Relaxed crystal structures

CaNiO3 (R-3c), relaxed in r2SCAN:
{"group": "R-3c", "cell": {"a": 5.3, "c": 12.381}, "sites": [["Ca", "6a", 0, 0, 0.25], ["Ni", "6b", 0, 0, 0], ["O", "18e", 0.5723, 0, 0.25]]}

Ca2Al2O5 (Pbam), relaxed in r2SCAN:
{"group": "Pbam", "cell": {"a": 5.33, "b": 10.403, "c": 3.53}, "sites": [["Ca", "4g", 0.2748, 0.3739, 0], ["Al", "4h", 0.2469, 0.1327, 0.5], ["O", "2b", 0, 0, 0.5], ["O", "4g", 0.3097, 0.096, 0], ["O", "4h", 0.0397, 0.267, 0.5]]}

CaMnO3 (Pnma), relaxed in LDA:
{"group": "Pbnm", "cell": {"a": 5.146, "b": 5.186, "c": 7.291}, "sites": [["Ca", "4c", 0.9922, 0.0406, 0.25], ["Mn", "4b", 0, 0.5, 0], ["O", "4c", 0.0688, 0.4901, 0.25], ["O", "8d", 0.7108, 0.2883, 0.0358]]}
